Relaxed structures: P-3m1 BaMg2P2(0001) on Fd-3m Si(111)

7 cells of BaMg2P2(0001) on 9 of Si(111), with [41-50] along [10-1]; the film is strained by +0.1% and +0.1% in the plane and +0.0% along its normal. The learned potential PET-MAD placed the film on the substrate, for up to three pairs of terminations. DFT then relaxed up to 6 Å on each side of the interface, with the rest of the substrate held and the rest of the film rigid, and the same atoms of each slab alone.

The interface (21 Ba, 9 H, 42 Mg, 42 P and 144 Si atoms), relaxed in r2SCAN+rVV10:
258
Lattice="11.5209 0 0 -5.7604 9.9774 0 0 0 60.48" pbc="T T F"
H 0.012 0.006 6.665
H 3.852 0.006 6.665
H 7.692 0.006 6.665
H -1.909 3.332 6.665
H 1.932 3.332 6.665
H 5.772 3.332 6.665
H -3.829 6.657 6.665
H 0.012 6.657 6.665
H 3.852 6.657 6.665
Si 0.009 0.004 8.159
Si 3.849 0.004 8.159
Si 7.689 0.004 8.159
Si -1.911 3.33 8.159
Si 1.929 3.33 8.159
Si 5.769 3.33 8.159
Si -3.832 6.656 8.159
Si 0.009 6.656 8.159
Si 3.849 6.656 8.159
Si 1.928 1.111 8.915
Si 5.768 1.111 8.915
Si 9.608 1.111 8.915
Si 0.008 4.437 8.915
Si 3.848 4.437 8.915
Si 7.688 4.437 8.915
Si -1.912 7.763 8.915
Si 1.928 7.763 8.915
Si 5.768 7.763 8.915
Si 1.929 1.112 11.264
Si 5.77 1.112 11.264
Si 9.61 1.112 11.264
Si 0.009 4.438 11.264
Si 3.85 4.438 11.264
Si 7.69 4.438 11.264
Si -1.911 7.764 11.264
Si 1.929 7.764 11.264
Si 5.77 7.764 11.264
Si 0.01 2.22 12.043
Si 3.85 2.22 12.043
Si 7.69 2.22 12.043
Si -1.91 5.546 12.043
Si 1.93 5.546 12.043
Si 5.77 5.546 12.043
Si -3.831 8.872 12.043
Si 0.01 8.872 12.043
Si 3.85 8.872 12.043
Si 0 2.217 14.39
Si 3.84 2.217 14.39
Si 7.681 2.217 14.39
Si -1.92 5.543 14.39
Si 1.92 5.543 14.39
Si 5.76 5.543 14.39
Si -3.84 8.869 14.39
Si 0 8.869 14.39
Si 3.84 8.869 14.39
Si 0 0 15.174
Si 3.84 0 15.174
Si 7.681 0 15.174
Si -1.92 3.326 15.174
Si 1.92 3.326 15.174
Si 5.76 3.326 15.174
Si -3.84 6.652 15.174
Si 0 6.652 15.174
Si 3.84 6.652 15.174
Si 0 0 17.526
Si 3.84 0 17.526
Si 7.681 0 17.526
Si -1.92 3.326 17.526
Si 1.92 3.326 17.526
Si 5.76 3.326 17.526
Si -3.84 6.652 17.526
Si 0 6.652 17.526
Si 3.84 6.652 17.526
Si 1.92 1.109 18.31
Si 5.76 1.109 18.31
Si 9.601 1.109 18.31
Si 0 4.434 18.31
Si 3.84 4.434 18.31
Si 7.681 4.434 18.31
Si -1.92 7.76 18.31
Si 1.92 7.76 18.31
Si 5.76 7.76 18.31
Si 1.92 1.109 20.661
Si 5.76 1.109 20.661
Si 9.601 1.109 20.661
Si 0 4.434 20.661
Si 3.84 4.434 20.661
Si 7.681 4.434 20.661
Si -1.92 7.76 20.661
Si 1.92 7.76 20.661
Si 5.76 7.76 20.661
Si 0 2.217 21.445
Si 3.84 2.217 21.445
Si 7.681 2.217 21.445
Si -1.92 5.543 21.445
Si 1.92 5.543 21.445
Si 5.76 5.543 21.445
Si -3.84 8.869 21.445
Si 0 8.869 21.445
Si 3.84 8.869 21.445
Si 0 2.217 23.797
Si 3.84 2.217 23.797
Si 7.681 2.217 23.797
Si -1.92 5.543 23.797
Si 1.92 5.543 23.797
Si 5.76 5.543 23.797
Si -3.84 8.869 23.797
Si 0 8.869 23.797
Si 3.84 8.869 23.797
Si 0 0 24.581
Si 3.84 0 24.581
Si 7.681 0 24.581
Si -1.92 3.326 24.581
Si 1.92 3.326 24.581
Si 5.76 3.326 24.581
Si -3.84 6.652 24.581
Si 0 6.652 24.581
Si 3.84 6.652 24.581
Si 3.842 0.014 26.919
Si 7.678 0 26.903
Si 5.806 3.347 26.939
Si 9.609 3.271 26.949
Si 3.828 6.648 26.936
Si -0.045 6.662 26.935
Si 1.925 3.334 26.953
Si 7.666 6.649 26.952
Si 5.754 9.953 26.955
Si 1.919 1.096 27.693
Si 5.772 1.123 27.658
Si -0.029 4.441 27.685
Si 3.881 4.437 27.704
Si -1.972 7.792 27.734
Si 1.896 7.77 27.652
Si 9.586 1.037 27.773
Si 7.747 4.449 27.768
Si 5.737 7.735 27.787
Si 5.768 1.14 29.981
Si 1.862 1.157 30.03
Si -0.001 4.43 30.023
Si 1.82 7.7 29.97
Si 3.908 4.375 30.055
Si -1.958 7.905 30.101
Si 9.546 1.027 30.151
Si 7.834 4.463 30.166
Si 5.708 7.701 30.218
Si 1.961 5.485 30.633
Si -0.069 2.227 30.768
Si 3.834 2.162 30.784
Si 0.027 8.941 30.836
Si 7.654 2.21 30.892
Si 5.85 5.396 31.018
Si -1.717 5.751 31.008
Si 3.645 8.719 31.026
Si -3.953 8.984 31.008
Mg 8.582 4.019 32.948
Mg 5.541 7.547 32.985
Mg -1.504 8.922 32.98
Mg 7.799 0.67 33.118
Mg 1.386 5.856 33.051
Mg 0.497 1.919 33.223
Mg 4.444 2.921 33.184
P -1.282 6.184 33.316
P 3.099 8.183 33.324
P -4.157 9.32 33.345
P 6.12 5.056 33.354
P 2.166 3.659 34.211
P 5.485 0.789 34.298
P 9.605 2.15 34.289
Ba -3.498 6.909 35.753
Ba 3.864 5.517 35.922
Ba 0.636 8.389 35.948
Ba 4.667 9.796 35.942
Ba 2.968 1.206 35.978
Ba 7.101 2.7 36.037
Ba -0.317 4.143 35.968
P 7.955 0.3 38.027
P 0.549 1.725 38.027
P 4.663 3.151 38.027
P 8.778 4.576 38.027
P 1.372 6.001 38.027
P 5.486 7.427 38.027
P -1.92 8.852 38.027
Mg 5.486 0.775 38.786
Mg 9.601 2.2 38.786
Mg 2.195 3.626 38.786
Mg 6.309 5.051 38.786
Mg -1.097 6.476 38.786
Mg 3.018 7.902 38.786
Mg -4.389 9.327 38.786
Mg 7.955 0.3 40.643
Mg 0.549 1.725 40.643
Mg 4.663 3.151 40.643
Mg 8.778 4.576 40.643
Mg 1.372 6.001 40.643
Mg 5.486 7.427 40.643
Mg -1.92 8.852 40.643
P 5.486 0.775 41.402
P 9.601 2.2 41.402
P 2.195 3.626 41.402
P 6.309 5.051 41.402
P -1.097 6.476 41.402
P 3.018 7.902 41.402
P -4.389 9.327 41.402
Ba 3.018 1.25 43.503
Ba 7.132 2.676 43.503
Ba -0.274 4.101 43.503
Ba 3.84 5.526 43.503
Ba -3.566 6.952 43.503
Ba 0.549 8.377 43.503
Ba 4.663 9.802 43.503
P 7.955 0.3 45.605
P 0.549 1.725 45.605
P 4.663 3.151 45.605
P 8.778 4.576 45.605
P 1.372 6.001 45.605
P 5.486 7.427 45.605
P -1.92 8.852 45.605
Mg 5.486 0.775 46.364
Mg 9.601 2.2 46.364
Mg 2.195 3.626 46.364
Mg 6.309 5.051 46.364
Mg -1.097 6.476 46.364
Mg 3.018 7.902 46.364
Mg -4.389 9.327 46.364
Mg 7.955 0.3 48.221
Mg 0.549 1.725 48.221
Mg 4.663 3.151 48.221
Mg 8.778 4.576 48.221
Mg 1.372 6.001 48.221
Mg 5.486 7.427 48.221
Mg -1.92 8.852 48.221
P 5.486 0.775 48.98
P 9.601 2.2 48.98
P 2.195 3.626 48.98
P 6.309 5.051 48.98
P -1.097 6.476 48.98
P 3.018 7.902 48.98
P -4.389 9.327 48.98
Ba 3.016 1.254 51.065
Ba 7.13 2.679 51.065
Ba -0.276 4.104 51.065
Ba 3.839 5.529 51.065
Ba -3.568 6.955 51.065
Ba 0.547 8.38 51.065
Ba 4.661 9.806 51.065
P 7.955 0.297 53.244
P 0.549 1.722 53.244
P 4.663 3.148 53.244
P 8.778 4.573 53.244
P 1.372 5.998 53.244
P 5.486 7.424 53.244
P -1.92 8.849 53.244
Mg 5.485 0.77 53.794
Mg 9.599 2.195 53.794
Mg 2.193 3.621 53.794
Mg 6.308 5.046 53.794
Mg -1.098 6.471 53.794
Mg 3.016 7.897 53.794
Mg -4.39 9.322 53.794

The strained slab of P-3m1 BaMg2P2(0001) alone (21 Ba, 42 Mg and 42 P atoms), relaxed in r2SCAN+rVV10:
105
Lattice="11.5209 0 0 -5.7604 9.9774 0 0 0 33.6" pbc="T T F"
Mg 7.943 0.291 6.492
Mg 0.536 1.716 6.492
Mg 4.651 3.141 6.492
Mg 8.765 4.566 6.492
Mg 1.359 5.992 6.492
Mg 5.474 7.417 6.492
Mg -1.932 8.843 6.492
P 5.474 0.766 7.058
P 9.588 2.191 7.058
P 2.182 3.616 7.058
P 6.297 5.042 7.058
P -1.11 6.467 7.058
P 3.005 7.892 7.058
P -4.401 9.318 7.058
Ba 3.006 1.242 9.22
Ba 7.121 2.667 9.221
Ba -0.286 4.092 9.221
Ba 3.829 5.517 9.221
Ba -3.577 6.943 9.221
Ba 0.537 8.368 9.221
Ba 4.652 9.793 9.221
P 7.944 0.291 11.322
P 0.538 1.717 11.322
P 4.653 3.142 11.322
P 8.767 4.567 11.322
P 1.361 5.993 11.322
P 5.475 7.418 11.322
P -1.931 8.843 11.322
Mg 5.475 0.766 12.081
Mg 9.59 2.192 12.081
Mg 2.184 3.617 12.081
Mg 6.298 5.042 12.081
Mg -1.108 6.468 12.081
Mg 3.007 7.893 12.081
Mg -4.4 9.318 12.081
Mg 7.944 0.291 13.939
Mg 0.538 1.717 13.939
Mg 4.653 3.142 13.939
Mg 8.767 4.567 13.939
Mg 1.361 5.993 13.939
Mg 5.475 7.418 13.939
Mg -1.931 8.843 13.939
P 5.475 0.766 14.697
P 9.59 2.192 14.697
P 2.184 3.617 14.697
P 6.298 5.042 14.697
P -1.108 6.468 14.697
P 3.007 7.893 14.697
P -4.4 9.318 14.697
Ba 3.007 1.242 16.799
Ba 7.121 2.667 16.799
Ba -0.285 4.092 16.799
Ba 3.83 5.518 16.799
Ba -3.577 6.943 16.799
Ba 0.538 8.368 16.799
Ba 4.653 9.793 16.799
P 7.944 0.291 18.901
P 0.538 1.717 18.901
P 4.653 3.142 18.901
P 8.767 4.567 18.901
P 1.361 5.993 18.901
P 5.475 7.418 18.901
P -1.931 8.843 18.901
Mg 5.475 0.766 19.66
Mg 9.59 2.192 19.66
Mg 2.184 3.617 19.66
Mg 6.298 5.042 19.66
Mg -1.108 6.468 19.66
Mg 3.007 7.893 19.66
Mg -4.4 9.318 19.66
Mg 7.944 0.291 21.517
Mg 0.538 1.717 21.517
Mg 4.653 3.142 21.517
Mg 8.767 4.567 21.517
Mg 1.361 5.993 21.517
Mg 5.475 7.418 21.517
Mg -1.931 8.843 21.517
P 5.475 0.766 22.276
P 9.59 2.192 22.276
P 2.184 3.617 22.276
P 6.298 5.042 22.276
P -1.108 6.468 22.276
P 3.007 7.893 22.276
P -4.4 9.318 22.276
Ba 3.005 1.245 24.36
Ba 7.119 2.67 24.36
Ba -0.287 4.095 24.36
Ba 3.828 5.521 24.36
Ba -3.579 6.946 24.36
Ba 0.536 8.371 24.36
Ba 4.651 9.797 24.36
P 7.944 0.288 26.539
P 0.538 1.713 26.539
P 4.653 3.139 26.539
P 8.767 4.564 26.539
P 1.361 5.989 26.539
P 5.476 7.415 26.539
P -1.931 8.84 26.539
Mg 5.474 0.761 27.09
Mg 9.589 2.187 27.09
Mg 2.182 3.612 27.09
Mg 6.297 5.037 27.09
Mg -1.109 6.463 27.09
Mg 3.005 7.888 27.09
Mg -4.401 9.313 27.09
